Relaxed structures: R-3m CuCrO2(11-20) on Pnma BaBr2(001)

3 cells of CuCrO2(11-20) on 2 of BaBr2(001), with [1-100] along [010]; the film is strained by −2.3% and −4.2% in the plane and +3.8% along its normal. The learned potential PET-MAD placed the film on the substrate, for up to three pairs of terminations. DFT then relaxed up to 6 Å on each side of the interface, with the rest of the substrate held and the rest of the film rigid, and the same atoms of each slab alone.

The interface (16 Ba, 32 Br, 39 Cr, 39 Cu and 78 O atoms), relaxed in r2SCAN+rVV10:
204
Lattice="4.9392 0 0 0 16.4824 0 0 0 51.84" pbc="T T F"
Br 3.7 8.108 6.574
Br 3.7 16.349 6.574
Br 1.228 2.95 7.345
Ba 1.229 6.218 7.331
Br 1.228 11.191 7.345
Ba 1.229 14.459 7.331
Br 3.701 5.208 9.034
Br 3.701 13.449 9.034
Ba 3.692 2.001 9.312
Ba 3.692 10.242 9.312
Br 1.23 8 10.007
Br 1.23 16.241 10.007
Br 1.235 3.889 11.556
Br 1.235 12.13 11.556
Ba 3.704 6.171 12.071
Ba 3.704 14.412 12.071
Br 3.704 1.186 12.556
Br 3.704 9.427 12.556
Br 1.235 7.056 13.941
Br 1.235 15.297 13.941
Ba 1.235 2.07 14.427
Ba 1.235 10.311 14.427
Br 3.704 4.352 14.942
Br 3.704 12.593 14.942
Br 3.704 0.231 16.518
Br 3.704 8.473 16.518
Ba 1.235 6.191 17.033
Ba 1.235 14.432 17.033
Br 1.235 2.935 17.518
Br 1.235 11.176 17.518
Br 3.704 5.306 18.903
Br 3.704 13.547 18.903
Ba 3.704 2.051 19.389
Ba 3.704 10.292 19.389
Br 1.235 8.01 19.904
Br 1.235 16.251 19.904
Br 0.975 4.014 21.547
Br 1.388 12.094 21.454
Ba 3.743 14.493 21.92
Ba 3.456 6.191 22.204
Br 3.437 1.223 22.441
Br 3.945 9.368 22.54
Br 1.243 15.303 23.828
Ba 0.844 2.038 24.283
Ba 1.702 10.462 24.439
Br 1.085 7.171 24.456
Br 4.065 12.598 24.598
Br 3.061 4.196 24.864
O 4.91 1.587 26.746
Cr 1.792 6.107 26.8
O 3.413 7.109 26.803
O 3.091 10.63 26.791
O 1.419 12.579 26.785
Cr 4.667 11.758 26.915
Cu 1.555 14.369 26.864
O 1.693 16.157 26.857
Cr 3.306 0.565 27.006
O 0.192 5.108 26.962
Cu 3.319 8.865 26.99
Cu 0.048 3.356 27.144
O 0.981 7.142 28.242
Cr 0.837 0.682 28.281
O 2.527 1.641 28.336
O 2.53 5.21 28.345
Cr 4.225 6.171 28.257
Cu 0.774 8.915 28.274
O 0.574 10.697 28.298
Cr 2.274 11.631 28.261
Cu 2.517 3.429 28.375
O 3.94 12.631 28.397
Cu 4.029 14.4 28.405
O 4.124 16.171 28.428
O 0.035 1.655 29.845
Cr 1.695 6.198 29.833
O 3.383 7.156 29.834
Cu 3.246 8.925 29.837
O 3.116 10.701 29.84
O 1.549 12.628 29.843
Cu 1.578 14.416 29.842
Cr 3.288 0.698 29.912
Cu 0.028 3.444 29.851
O 0.015 5.227 29.884
Cr 4.809 11.653 29.883
O 1.609 16.208 29.86
Cr 0.805 0.699 31.381
O 2.487 1.675 31.391
Cu 2.462 3.457 31.387
O 2.434 5.234 31.385
Cr 4.122 6.199 31.368
O 0.873 7.16 31.367
Cu 0.789 8.931 31.392
O 0.708 10.707 31.382
Cr 2.391 11.675 31.373
O 4.077 12.646 31.393
Cu 4.069 14.424 31.4
O 4.061 16.205 31.403
Cr 3.262 0.699 32.911
O 4.926 1.645 32.911
Cu 4.907 3.446 32.909
O 4.89 5.247 32.911
Cr 1.616 6.193 32.911
O 3.279 7.139 32.911
Cu 3.261 8.94 32.909
O 3.244 10.742 32.911
Cr 4.909 11.687 32.911
O 1.633 12.633 32.911
Cu 1.615 14.434 32.909
O 1.597 16.236 32.911
Cu 2.438 3.446 34.45
Cu 0.791 8.94 34.45
Cu 4.084 14.434 34.45
Cr 0.793 0.699 34.451
O 2.456 1.645 34.451
O 2.42 5.247 34.452
Cr 4.086 6.193 34.451
O 0.81 7.139 34.451
O 0.774 10.742 34.452
Cr 2.439 11.687 34.451
O 4.102 12.633 34.451
O 4.067 16.236 34.452
Cr 3.262 0.699 35.992
O 4.926 1.645 35.992
Cu 4.907 3.446 35.99
O 4.89 5.247 35.992
Cr 1.616 6.193 35.992
O 3.279 7.139 35.992
Cu 3.261 8.94 35.99
O 3.244 10.742 35.992
Cr 4.909 11.687 35.992
O 1.633 12.633 35.992
Cu 1.615 14.434 35.99
O 1.597 16.236 35.992
Cr 0.793 0.699 37.532
O 2.456 1.645 37.532
Cu 2.438 3.446 37.53
O 2.42 5.247 37.532
Cr 4.086 6.193 37.532
O 0.81 7.139 37.532
Cu 0.791 8.94 37.53
O 0.774 10.742 37.532
Cr 2.439 11.687 37.532
O 4.102 12.633 37.532
Cu 4.084 14.434 37.53
O 4.067 16.236 37.532
Cr 3.262 0.699 39.072
O 4.926 1.645 39.072
Cu 4.907 3.446 39.071
O 4.89 5.247 39.073
Cr 1.616 6.193 39.072
O 3.279 7.139 39.072
Cu 3.261 8.94 39.071
O 3.244 10.742 39.073
Cr 4.909 11.687 39.072
O 1.633 12.633 39.072
Cu 1.615 14.434 39.071
O 1.597 16.236 39.073
Cr 0.792 0.699 40.623
O 2.449 1.66 40.584
Cu 2.439 3.446 40.584
O 2.429 5.232 40.585
Cr 4.085 6.193 40.623
O 0.802 7.154 40.584
Cu 0.792 8.94 40.584
O 0.782 10.727 40.585
Cr 2.439 11.688 40.623
O 4.095 12.648 40.584
Cu 4.085 14.434 40.584
O 4.075 16.221 40.585
Cr 3.261 0.7 42.093
O 4.912 1.652 42.139
Cu 4.913 3.444 42.118
O 4.904 5.237 42.138
Cr 1.614 6.194 42.093
O 3.266 7.146 42.139
Cu 3.267 8.938 42.118
O 3.258 10.731 42.138
Cr 4.907 11.688 42.093
O 1.619 12.641 42.139
Cu 1.62 14.433 42.118
O 1.611 16.225 42.138
Cu 2.433 3.444 43.544
Cu 0.786 8.938 43.544
Cu 4.079 14.432 43.544
O 2.408 1.669 43.608
O 2.467 5.219 43.606
O 0.762 7.163 43.608
O 0.82 10.713 43.606
O 4.055 12.657 43.608
O 4.113 16.207 43.606
Cr 0.792 0.696 43.767
Cr 4.085 6.19 43.767
Cr 2.438 11.684 43.767
Cr 3.261 0.695 45.026
Cr 1.615 6.189 45.026
Cr 4.908 11.683 45.026
Cu 4.915 3.441 45.134
Cu 3.268 8.935 45.134
Cu 1.622 14.429 45.134
O 4.783 1.632 45.247
O 0.094 5.25 45.243
O 3.136 7.127 45.247
O 3.386 10.745 45.243
O 1.49 12.621 45.247
O 1.74 16.239 45.243

The strained slab of R-3m CuCrO2(11-20) alone (39 Cr, 39 Cu and 78 O atoms), relaxed in r2SCAN+rVV10:
156
Lattice="4.9392 0 0 0 16.4824 0 0 0 32" pbc="T T F"
O 4.867 1.671 6.806
O 0.012 5.217 6.808
O 3.22 7.165 6.806
O 3.305 10.711 6.808
O 1.574 12.659 6.806
O 1.659 16.206 6.808
Cu 4.91 3.444 6.94
Cu 3.264 8.938 6.94
Cu 1.617 14.432 6.94
Cr 3.263 0.697 6.967
Cr 1.616 6.191 6.967
Cr 4.909 11.686 6.967
Cr 0.793 0.698 8.253
Cr 4.086 6.192 8.252
Cr 2.439 11.686 8.253
O 2.471 1.668 8.365
Cu 2.438 3.445 8.361
O 2.407 5.222 8.366
O 0.825 7.162 8.365
Cu 0.791 8.939 8.361
O 0.761 10.716 8.366
O 4.118 12.657 8.365
Cu 4.085 14.433 8.361
O 4.054 16.21 8.366
O 0.009 1.661 9.848
Cu 4.909 3.446 9.838
O 4.868 5.231 9.85
O 3.302 7.155 9.848
Cu 3.262 8.94 9.838
O 1.655 12.649 9.848
Cu 1.616 14.434 9.838
Cr 3.262 0.699 9.897
Cr 1.615 6.193 9.897
O 3.222 10.725 9.85
Cr 4.908 11.687 9.897
O 1.576 16.219 9.85
Cr 0.792 0.7 11.377
O 2.477 1.67 11.398
Cu 2.439 3.447 11.4
O 2.4 5.224 11.398
Cr 4.085 6.194 11.377
O 0.831 7.163 11.398
Cu 0.792 8.941 11.401
O 0.754 10.718 11.398
Cr 2.438 11.689 11.377
O 4.123 12.658 11.398
Cu 4.085 14.435 11.4
O 4.047 16.212 11.398
Cr 3.262 0.7 12.92
O 4.925 1.647 12.92
Cu 4.907 3.448 12.918
O 4.889 5.249 12.92
Cr 1.615 6.194 12.92
O 3.279 7.141 12.92
Cu 3.26 8.942 12.918
O 3.243 10.743 12.92
Cr 4.908 11.689 12.92
O 1.632 12.635 12.92
Cu 1.614 14.436 12.918
O 1.597 16.237 12.92
Cr 0.792 0.7 14.46
O 2.455 1.647 14.46
Cu 2.437 3.448 14.459
O 2.42 5.249 14.461
Cr 4.085 6.194 14.46
O 0.809 7.141 14.46
Cu 0.791 8.942 14.459
O 0.773 10.743 14.461
Cr 2.439 11.689 14.46
O 4.102 12.635 14.46
Cu 4.084 14.436 14.459
O 4.066 16.237 14.461
Cr 3.262 0.7 16.001
O 4.925 1.647 16.001
Cu 4.907 3.448 15.999
O 4.889 5.249 16.001
Cr 1.615 6.194 16.001
O 3.279 7.141 16.001
Cu 3.26 8.942 15.999
O 3.243 10.743 16.001
Cr 4.908 11.689 16.001
O 1.632 12.635 16.001
Cu 1.614 14.436 15.999
O 1.597 16.237 16.001
Cr 0.792 0.7 17.541
O 2.455 1.647 17.541
Cu 2.437 3.448 17.539
O 2.42 5.249 17.541
Cr 4.085 6.194 17.541
O 0.809 7.141 17.541
Cu 0.791 8.942 17.539
O 0.773 10.743 17.541
Cr 2.439 11.689 17.541
O 4.102 12.635 17.541
Cu 4.084 14.436 17.539
O 4.066 16.237 17.541
Cr 3.262 0.7 19.081
O 4.925 1.647 19.081
Cu 4.907 3.448 19.079
O 4.889 5.249 19.082
Cr 1.615 6.194 19.081
O 3.279 7.141 19.081
Cu 3.26 8.942 19.079
O 3.243 10.743 19.082
Cr 4.908 11.689 19.081
O 1.632 12.635 19.081
Cu 1.614 14.436 19.079
O 1.597 16.237 19.082
Cr 0.792 0.701 20.632
O 2.448 1.661 20.593
Cu 2.438 3.447 20.593
O 2.428 5.234 20.594
Cr 4.084 6.195 20.632
O 0.802 7.156 20.593
Cu 0.792 8.942 20.593
O 0.781 10.728 20.594
Cr 2.438 11.689 20.632
O 4.095 12.65 20.593
Cu 4.085 14.436 20.593
O 4.074 16.223 20.594
Cr 3.26 0.702 22.102
O 4.911 1.654 22.148
Cu 4.912 3.446 22.127
O 4.904 5.238 22.147
Cr 1.614 6.196 22.102
O 3.265 7.148 22.148
Cu 3.266 8.94 22.127
O 3.257 10.732 22.147
Cr 4.906 11.69 22.102
O 1.619 12.642 22.148
Cu 1.62 14.434 22.127
O 1.611 16.226 22.147
O 2.408 1.67 23.617
Cu 2.432 3.445 23.553
O 2.466 5.22 23.615
O 0.761 7.165 23.617
Cu 0.786 8.94 23.553
O 0.82 10.714 23.615
O 4.054 12.659 23.617
Cu 4.079 14.434 23.553
O 4.113 16.209 23.615
Cr 0.791 0.698 23.776
Cr 4.084 6.192 23.776
Cr 2.438 11.686 23.776
Cr 3.261 0.697 25.035
Cr 1.615 6.191 25.035
Cr 4.907 11.685 25.035
Cu 4.914 3.442 25.143
Cu 3.268 8.937 25.143
Cu 1.621 14.431 25.143
O 4.782 1.634 25.256
O 0.093 5.252 25.252
O 3.136 7.128 25.256
O 3.386 10.746 25.252
O 1.489 12.622 25.256
O 1.739 16.24 25.252
